Relaxed structures: amorphous Al50Ge50 oxide

A learned potential made each cell by melting and quenching, and DFT then relaxed it at 0 K.

A cell of the glass, with its volume free (Al18Ge18O63), relaxed in r2SCAN+rVV10:
99
Lattice="10.9118 0 0 0 10.9118 0 0 0 10.9118" pbc="T T T"
O 4.95 5.186 0.137
Ge 6.083 10.637 0.119
O 8.972 5.25 0.224
O 0.657 6.674 0.197
O 3.219 2.787 0.293
O 0.666 4.002 0.296
Ge 9.885 6.836 0.286
Ge 3.39 9.291 0.341
O 0.23 9.571 0.304
Al 1.421 2.501 0.57
O 7.287 0.832 0.707
O 9.342 2.554 0.868
O 6.779 6.671 0.964
O 2.881 7.686 0.959
O 5.021 9.523 0.95
Ge 7.622 2.487 1.067
Al 7.505 8.184 1.302
O 2.573 10.309 1.6
O 9.232 7.735 1.695
Al 1.432 6.631 1.78
Al 3.6 2.126 1.886
Ge 0.95 9.745 1.915
O 4.997 1.149 2.022
O 2.831 5.513 2.028
O 1.903 2.139 2.251
O 7.15 2.961 2.708
O 0.002 5.82 2.673
O 0.835 8.157 2.7
O 6.994 9.044 2.713
O 0.184 0.022 2.915
O 4.28 3.28 3.123
Ge 5.765 2.075 3.302
Al 10.19 7.353 3.43
Ge 3.404 4.877 3.545
Al 1.459 2.538 3.919
O 10.731 3.028 3.933
O 8.304 6.835 4.071
O 9.473 9.034 4.148
Al 0.033 4.859 4.181
Ge 7.71 8.512 4.155
O 1.885 4.309 4.271
O 9.037 1.083 4.442
Ge 10.133 10.71 4.363
O 4.469 5.778 4.513
O 6.128 1.089 4.638
O 10.854 6.586 5.002
O 2.212 1.617 5.114
O 9.398 4.479 5.138
Al 9.468 2.641 5.235
Al 8.215 5.68 5.451
O 6.712 8.88 5.521
O 0.362 10.611 5.745
Ge 6.494 1.892 6.212
Al 4.933 5.496 6.185
O 6.683 5.458 6.197
O 8.012 2.656 6.288
O 5.118 2.943 6.262
O 8.881 10.302 6.544
Al 1.515 1.018 6.57
O 10.877 2.357 6.607
Al 10.506 6.783 6.731
O 3.535 4.731 6.948
O 8.732 6.646 6.866
Ge 7.212 9.876 6.878
O 6.354 0.427 7.243
O 5.222 6.975 7.275
Ge 10.445 9.935 7.313
Al 3.717 2.954 7.384
O 10.905 8.303 7.393
O 0.442 5.353 7.479
O 4.134 9.561 7.538
O 3.091 1.252 7.567
Al 7.054 6.709 7.642
O 2.47 7.115 7.727
Ge 0.192 3.58 7.855
O 0.89 0.019 8.037
Al 2.253 5.396 8.008
Ge 3.945 7.937 8.047
O 7.328 8.659 8.168
O 1.897 3.494 8.272
Al 3.829 -0.001 8.586
O 4.686 3.111 8.865
O 9.797 3.489 9.007
O 6.915 5.799 9.094
O 9.796 10.187 9.094
Al 8.51 9.023 9.491
O 5.138 0.306 9.722
O 2.9 5.357 9.75
O 9.173 7.5 9.797
O 4.249 7.908 9.827
O 2.593 10.163 9.83
Ge 0.664 10.644 9.851
Ge 4.001 3.97 10.128
O 0.723 1.331 10.47
Ge 9.945 3.814 10.73
Ge 6.872 5.375 10.74
Al 3.748 6.532 10.844
O 7.416 9.359 10.837
O 6.89 3.598 10.859

A cell of the glass, with its volume free (Al18Ge18O63), relaxed in r2SCAN+rVV10:
99
Lattice="10.8205 0 0 0 10.8205 0 0 0 10.8205" pbc="T T T"
Al 7.922 8.792 0.034
O 0.552 7.911 0.115
O 3.429 7.924 0.306
O 9.137 2.177 0.39
Ge 5.152 10.7 0.411
Ge 10.807 2.298 0.958
O 4.698 3.628 1.1
O 7.961 4.726 1.141
Ge 6.69 5.911 1.155
O 7.473 7.491 1.232
Ge 1.907 7.682 1.215
O 3.627 0.295 1.283
O 2.016 6.003 1.554
O 8.481 9.609 1.565
O 0.444 0.834 1.711
O 0.047 3.836 1.757
O 5.916 10.64 2.071
O 1.735 8.913 2.427
Al 1.24 4.822 2.534
O 5.746 5.824 2.591
Al 7.637 10.818 2.554
Ge 4.236 3.428 2.725
Al 8.297 8.209 2.761
Al 0.987 10.424 2.808
O 2.401 3.368 2.85
Ge 4.156 0.305 2.977
O 9.845 7.494 3.02
O 8.341 1.422 3.135
O 4.698 1.909 3.493
O 2.326 0.604 3.632
O 7.833 9.648 3.947
O 4.44 9.741 3.992
O 10.537 10.456 4.043
O 4.48 4.45 4.122
O 1.077 5.657 4.074
Al 9.65 1.21 4.199
Ge 1.778 2.222 4.192
O 7.22 7.346 4.196
O 0.09 2.411 4.319
Ge 5.936 5.95 4.359
Ge 10.632 6.803 4.396
O 9.403 5.714 5.058
O 6.827 4.771 5.264
O 4.869 6.934 5.305
Ge 7.216 8.745 5.336
O 0.251 8.206 5.428
O 2.501 2.857 5.619
Al 4.01 3.723 5.658
Ge 4.285 9.796 5.742
Al 10.121 9.823 5.683
O 9.234 0.701 5.891
O 3.864 0.529 6.275
O 3.118 8.613 6.293
O 5.905 9.288 6.306
O 8.617 8.846 6.461
O 5.204 2.896 6.633
Ge 9.291 5.043 6.638
O 3.477 5.053 6.603
Al 3.679 6.86 6.599
Al 6.58 4.016 6.812
O 0.743 10.256 6.768
O 8.345 3.439 6.919
Al 1.342 8.392 6.956
O 0.071 4.513 7.144
Al 1.795 5.016 7.142
O 1.898 6.726 7.064
Al 9.055 1.775 7.258
Al 4.401 1.548 7.622
O 8.576 6.209 7.656
O 10.745 2.025 7.848
O 5.963 5.261 7.834
O 5.873 0.732 8.015
O 10.646 8.098 7.994
Ge 0.969 0.574 8.106
Al 8.818 7.882 8.113
O 2.543 1.333 8.333
O 4.404 7.364 8.421
O 8.492 1.002 8.704
O 1.889 4.14 8.664
O 2.023 8.869 8.712
Al 0.191 3.582 8.817
Ge 5.97 6.523 8.949
O 7.189 7.747 9.142
O 4.265 2.779 9.225
Ge 6.941 0.688 9.318
Al 2.561 2.737 9.449
Ge 3.533 8.553 9.513
O 9.687 4.357 9.575
Ge 0.202 8.899 9.561
O 0.372 10.669 9.577
O 7.016 3.45 9.703
O 9.203 8.817 9.693
O 4.332 10.078 9.756
O 1.013 2.567 10.301
Al 5.464 3.135 10.431
O 6.779 10.052 10.377
Ge 8.484 3.703 10.621
O 5.652 5.826 10.554
O 5.959 1.428 10.718

A cell of the glass, with its volume free (Al18Ge18O63), relaxed in r2SCAN+rVV10:
99
Lattice="10.7594 0 0 0 10.7594 0 0 0 10.7594" pbc="T T T"
O 7.636 4.965 0.169
Ge 8.269 6.572 0.259
Al 2.94 5.807 0.398
Al 1.937 8.677 0.353
O 6.903 10.594 0.358
O 9.8 7.224 0.543
O 0.21 3.021 0.818
O 4.559 6.385 0.829
Al 10.416 1.395 0.939
Ge 7.589 1.293 0.994
O 6.32 2.594 1.135
O 4.286 0.511 1.232
O 6.879 7.184 1.315
Ge 5.515 9.947 1.307
Al 4.618 2.261 1.374
O 0.821 0.32 1.718
O 2.131 4.995 1.652
O 8.985 1.296 1.965
Ge 0.668 4.179 1.985
O 2.059 8.71 2.147
Al 5.451 6.788 2.333
O 4.763 8.569 2.484
O 4.13 3.36 2.553
O 10.222 5.179 2.692
O 6.36 10.668 2.804
Ge 0.761 9.834 2.887
O 10.05 8.923 3.08
O 1.354 3.077 3.41
O 5.069 5.986 3.748
Ge 3.295 8.723 3.668
Ge 3.136 3.102 3.889
O 7.521 8.384 4.068
Al 9.369 5.065 4.186
O 7.665 5.257 4.318
O 1.879 9.81 4.291
Ge 6.47 9.805 4.309
O 3.547 1.47 4.359
Ge 9.237 8.37 4.549
O 3.003 7.398 4.685
O 9.677 3.469 4.81
O 4.63 9.738 4.775
O 0.144 0.797 4.869
Ge 0.3 2.506 4.874
O 3.329 4.372 5.068
O 9.699 6.7 5.082
Al 4.107 6.123 5.209
O 7.346 10.526 5.615
Ge 3.883 0.427 5.716
Ge 6.787 5.218 5.788
O 10.212 9.21 5.772
O 1.574 2.772 6.024
Al 0.933 10.379 5.955
O 6.083 3.704 6.118
O 5.676 6.576 6.208
O 5.271 0.987 6.597
O 2.552 10.658 6.627
Ge 2.58 4.022 6.796
O 10.522 5.138 6.898
O 3.163 5.768 6.885
O 8.233 8.037 6.888
Ge 9.412 6.505 6.976
O 7.813 5.67 7.282
Ge 6.801 10.74 7.309
Al 5.7 2.657 7.445
Al 9.536 9.188 7.482
O 3.887 3.06 7.575
O 0.247 10.29 7.693
Al 6.751 7.331 7.787
O 7.148 1.653 7.883
O 5.96 9.2 7.858
O 8.467 10.464 8.108
O 9.797 2.705 8.156
O 10.272 7.621 8.183
O 3.375 8.231 8.298
O 1.684 3.894 8.355
Ge 10.702 4.152 8.396
Al 3.727 6.528 8.351
Al 8.771 1.443 8.806
O 5.402 6.666 8.815
Ge 4.421 9.419 9.042
O 4.582 0.402 9.077
O 5.704 3.509 9.139
Al 3.89 3.572 9.284
Ge 0.619 10.647 9.369
O 3.422 5.227 9.577
O 10.403 5.346 9.626
O 7.514 7.371 9.598
O 1.756 1.119 9.667
Al 0.084 7.08 9.863
O 9.961 0.7 10.084
O 0.483 9.08 10.194
Al 3.341 0.762 10.309
O 8.055 2.216 10.255
Al 6.912 3.539 10.393
O 3.032 9.748 10.391
Al 5.854 7.142 10.466
O 1.804 7.026 10.564
O 5.283 8.821 10.592
O 3.681 2.533 10.664

A cell of the glass, with its volume free (Al18Ge18O63), relaxed in r2SCAN+rVV10:
99
Lattice="10.4192 0 0 0 10.4192 0 0 0 10.4192" pbc="T T T"
O 4.145 1.232 0.074
O 5.986 3.368 0.109
Ge 1.63 7.608 0.368
Al 9.845 3.306 0.595
Ge 8.692 7.344 0.715
Ge 5.725 1.819 0.76
O 1.671 5.816 0.816
Ge 7.058 4.614 0.931
O 7.941 8.932 0.941
Al 8.905 0.141 0.99
O 6.942 0.615 0.988
O 10.254 7.452 1.446
O 9.549 1.771 1.481
O 7.703 6.174 1.519
O 4.671 9.62 1.614
O 1.864 1.19 1.81
Al 6.455 9.46 1.934
Al 3.519 0.8 1.971
O 10.052 4.478 1.992
O 1.93 8.465 1.952
O 5.562 4.976 2.235
O 4.768 2.093 2.308
O 7.654 3.468 2.266
Ge 1.297 5.003 2.393
O 10.01 9.946 2.377
O 2.704 4.087 2.642
Ge 3.564 8.641 2.673
Ge 0.44 1.144 2.798
Al 4.396 3.783 2.931
O 4.045 7.057 2.949
O 6.569 7.961 2.991
Al 0.317 8.304 3.013
Al 5.68 6.468 3.241
Ge 9.045 3.466 3.362
O 7.001 10.271 3.427
O 0.88 6.271 3.527
O 3.248 10.189 3.484
O 0.252 2.739 3.586
O 9.193 7.703 4.044
Al 7.655 8.687 4.255
O 0.668 0.422 4.526
Al 9.882 6.191 4.608
Al 7.497 0.876 4.719
O 8.38 2.34 4.678
O 4.603 3.767 4.664
O 9.047 4.677 4.726
O 1.489 8.523 4.651
O 5.93 6.074 4.967
Al 2.415 10.34 5.136
O 8.613 9.967 5.161
O 2.924 1.624 5.402
O 3.37 6.418 5.366
O 6.49 8.52 5.693
Ge 1.957 7.28 5.804
O 3.797 9.449 5.848
Ge 4.064 4.87 5.851
O 6.248 0.845 5.978
Ge 10.098 10.349 6.035
O 0.492 6.245 6.067
Al 8.866 3.34 6.248
O 0.382 3.166 6.429
Ge 2.039 2.5 6.55
Ge 6.046 6.854 6.548
O 2.567 4.226 6.608
Ge 5.342 9.665 6.568
O 7.167 3.368 6.78
O 1.32 10.403 6.779
O 9.202 1.19 7.039
Al 0.59 4.828 7.188
O 9.971 8.836 7.245
O 5.033 5.412 7.292
O 7.65 6.656 7.274
Ge 6.205 2.058 7.399
O 2.208 7.855 7.447
O 9.267 4.614 7.543
O 5.109 8.066 7.657
O 5.078 0.4 7.976
Al 8.555 8.035 7.98
O 4.805 2.859 8.086
Al 1.176 9.208 8.143
O 7.518 9.417 8.148
O 2.287 2.037 8.26
Ge 8.39 0.479 8.484
O 1.263 5.506 8.614
Al 3.583 8.181 8.57
Al 8.154 5.304 8.736
Ge 3.61 1.026 8.78
O 7.182 1.671 8.845
O 2.848 9.825 8.838
Al 5.129 4.421 8.949
O 8.809 6.949 9.406
O 6.516 5.401 9.503
O 0.672 8.479 9.656
O 9.508 0.271 9.761
O 3.697 4.496 9.891
Ge 2.016 4.607 9.861
O 3.275 7.493 10.114
O 8.562 4.196 10.193
O 1.012 3.303 10.357

A cell of the glass, with its volume free (Al18Ge18O63), relaxed in r2SCAN+rVV10:
99
Lattice="10.6237 0 0 0 10.6237 0 0 0 10.6237" pbc="T T T"
O 5.243 8.677 0.157
Ge 9.749 1.396 0.331
Ge 2.117 8.333 0.317
O 2.854 9.922 0.378
Ge 4.589 10.259 0.366
O 0.863 1.573 0.544
O 5.845 3.294 0.596
Al 7.6 3.618 0.574
O 3.498 2.697 0.978
O 8.876 6.256 1.24
O 8.789 0.639 1.602
O 5.234 0.408 1.736
Ge 1.876 2.41 1.668
Ge 4.523 4.224 1.688
O 5.583 5.614 1.733
O 1.704 7.74 1.832
O 8.321 3.646 2.153
O 9.526 8.686 2.313
O 3.14 4.992 2.512
Ge 8.415 7.339 2.514
O 0.933 3.468 2.616
Al 4.584 1.401 2.944
O 6.814 7.783 2.868
Ge 9.371 10.299 2.935
O 2.742 1.387 2.959
Al 5.379 6.797 3.003
O 4.999 3.137 3.128
O 4.154 8.023 3.146
O 0.248 0.524 3.213
Al 2.411 7.658 3.415
Al 1.812 4.628 3.587
O 1.088 6.272 3.696
Ge 8.312 3.261 3.824
O 2.469 9.474 3.927
O 8.886 6.559 4.046
Ge 1.725 0.398 4.069
O 7.312 1.837 4.063
O 4.91 0.363 4.376
Al 5.658 4.093 4.475
O 5.017 5.722 4.459
Al 4.241 9.284 4.526
O 8.633 10.204 4.54
O 7.336 4.609 4.608
Ge 10.47 6.666 4.833
O 9.645 3.345 4.915
O 0.094 8.418 5.125
Al 6.262 1.187 5.303
O 1.998 4.258 5.27
O 2.824 7.24 5.251
O 5.302 8.188 5.468
O 1.732 1.151 5.618
O 5.501 2.828 5.679
Ge 9.283 9.179 5.804
Al 8.017 5.848 5.896
Al 4.701 6.468 6.058
O 9.864 5.857 6.223
O 8.05 8.013 6.231
O 3.317 9.731 6.307
O 6.674 10.555 6.481
Al 6.479 8.773 6.583
Al 9.324 3.363 6.669
Ge 2.606 8.176 6.715
O 6.436 6.204 6.814
Ge 1.633 4.008 6.94
Ge 2.772 0.811 7.041
O 8.543 1.842 6.994
O 4.258 4.887 7.035
Al 4.564 3.087 7.129
O 4.544 1.151 7.235
O 8.05 4.512 7.234
O 2.819 2.725 7.411
O 9.701 9.954 7.354
O 0.185 3.331 7.518
O 3.846 7.246 7.565
O 1.109 8.168 7.617
O 1.889 5.488 7.967
Al 5.748 0.195 8.207
Ge 8.679 0.683 8.217
O 5.746 9.001 8.172
O 1.857 0.147 8.325
Ge 6.621 4.941 8.29
O 5.755 3.312 8.483
Al 0.497 9.752 8.629
Ge 3.652 5.703 8.707
Al 0.99 6.838 8.894
O 7.251 0.407 9.085
O 5.442 6.154 9.19
O 10.158 6.055 9.31
O 9.955 0.369 9.47
O 7.756 7.687 9.55
Al 6.021 7.856 9.489
O 4.772 0.911 9.701
O 3.656 4.27 9.754
O 2.577 6.934 9.842
O 7.629 4.93 9.879
Al 4.672 2.784 9.997
O 0.635 8.549 9.954
Ge 8.707 6.378 10.129
O 8.737 2.606 10.295

A cell of the glass, with its volume free (Al18Ge18O63), relaxed in r2SCAN+rVV10:
99
Lattice="10.4793 0 0 0 10.4793 0 0 0 10.4793" pbc="T T T"
Al 6.376 3.656 0.124
O 3.401 8.991 0.221
O 7.878 4.594 0.39
O 8.706 6.911 0.43
O 8.869 10.247 0.422
O 6.512 1.893 0.495
Al 9.516 8.504 0.562
O 5.739 10.031 0.567
O 3.669 2.158 0.761
O 2.641 4.783 0.838
O 10.234 4.953 0.868
Ge 10.249 0.886 1.013
Al 5.137 8.328 1.014
Al 5.062 1.078 1.125
O 5.465 4.431 1.539
O 1.169 2.45 1.576
Ge 1.078 4.219 1.736
O 0.994 10.203 1.675
Al 8.707 5.298 1.812
O 9.068 1.839 1.854
O 4.294 7.007 2.02
O 6.621 8.128 1.983
Ge 4.071 5.12 2.288
O 9.491 8.633 2.319
Al 2.782 1.893 2.445
O 4.254 0.774 2.604
Ge 7.996 8.121 2.981
O 3.112 3.576 3.054
O 8.402 6.391 3.187
O 8.642 4.129 3.272
O 0.868 4.9 3.325
Al 1.197 9.823 3.412
Ge 8.814 2.389 3.472
Al 3.933 7.618 3.728
O 2.554 8.75 3.675
O 2.126 0.837 3.751
O 7.255 1.724 3.914
O 3.393 5.822 3.9
O 4.909 9.131 4.179
Al 3.692 10.455 4.166
O 5.458 4.024 4.346
O 10.293 2.125 4.357
Al 2.24 4.538 4.395
O 10.35 9.779 4.517
Al 8.835 5.425 4.644
O 7.815 8.594 4.682
Ge 5.977 2.403 4.895
O 5.38 6.972 4.89
O 4.596 1.361 5.055
Ge 5.847 5.377 5.414
Al 6.124 8.629 5.353
O 2.039 3.236 5.638
O 10.065 4.548 5.667
O 7.505 5.27 5.746
O 9.656 6.908 5.657
Ge 9.671 8.758 5.714
Ge 0.04 2.737 5.994
O 3.181 10.204 6.111
O 1.901 5.851 6.224
O 6.219 10.319 6.181
O 8.879 2.251 6.538
O 6.357 2.633 6.589
O 0.753 8.531 6.688
Al 4.611 0.652 6.78
Ge 0.192 5.869 6.76
O 4.852 5.082 6.902
O 8.882 9.652 6.985
Ge 1.695 9.943 7.02
O 0.881 1.052 7.146
O 6.498 8.066 7.112
O 4.028 2.341 7.443
Ge 2.433 3.202 7.438
Al 3.305 6.011 7.366
O 0.607 3.37 7.606
Ge 7.243 9.825 7.558
Al 5.412 3.536 7.818
O 3.592 7.617 7.781
Ge 8.137 2.393 8.102
O 4.941 10.169 8.32
O 2.803 4.694 8.407
O 10.253 5.79 8.476
O 7.349 0.846 8.582
O 7.584 6.03 8.585
O 2.319 9.77 8.671
Al 0.505 1.889 8.771
O 6.975 3.523 8.753
Ge 6.702 7.479 8.782
Ge 3.921 8.878 8.949
O 2.17 2.491 9.187
O 7.504 8.998 9.225
O 9.403 2.419 9.324
O 4.868 3.867 9.547
Ge 8.94 5.636 9.698
O 5.272 7.589 9.793
O 0.677 0.638 9.988
Ge 3.256 3.514 10.137
O 0.509 8.299 10.238
Al 7.239 0.229 10.327
Al 1.64 9.56 10.405
